Relaxed structures: P21/c MoO2(010) on P63/mmc Ru(0001)

1 cell of MoO2(010) on 4 of Ru(0001), with [001] along [11-20]; the film is strained by −2.2% and −4.3% in the plane and +3.9% along its normal. The learned potential PET-MAD placed the film on the substrate, for up to three pairs of terminations. DFT then relaxed up to 6 Å on each side of the interface, with the rest of the substrate held and the rest of the film rigid, and the same atoms of each slab alone.

The strained slab of P21/c MoO2(010) alone (10 Mo and 20 O atoms), relaxed in r2SCAN+rVV10:
30
Lattice="5.3983 0 0 -2.6992 4.6751 0 0 0 25.92" pbc="T T F"
O 4.025 0.737 6.736
O 0.03 3.094 6.721
Mo -0.286 1.696 8.001
Mo 0.977 4.068 8.072
O 1.481 2.273 8.716
O -2.605 4.537 8.658
O -1.276 2.265 9.443
O 2.62 0.003 9.496
Mo -1.804 3.94 10.439
Mo 2.457 1.823 10.483
O 0.77 1.108 11.339
O 1.961 3.464 11.444
O -0.722 3.461 11.927
O 3.473 1.12 12.004
Mo -0.235 1.819 12.927
Mo 0.865 3.99 12.988
O 5.222 0.037 13.952
O 1.308 2.362 14.036
O 4.027 2.362 14.436
O 2.537 0.029 14.55
Mo -1.831 3.991 15.427
Mo 2.436 1.838 15.486
O 0.783 1.119 16.506
O 1.99 3.463 16.563
O 3.396 1.151 17.14
O -0.769 3.482 17.071
Mo -0.274 1.759 17.91
Mo 0.919 3.996 17.977
O 4.821 0.298 19.108
O 0.426 2.791 19.354
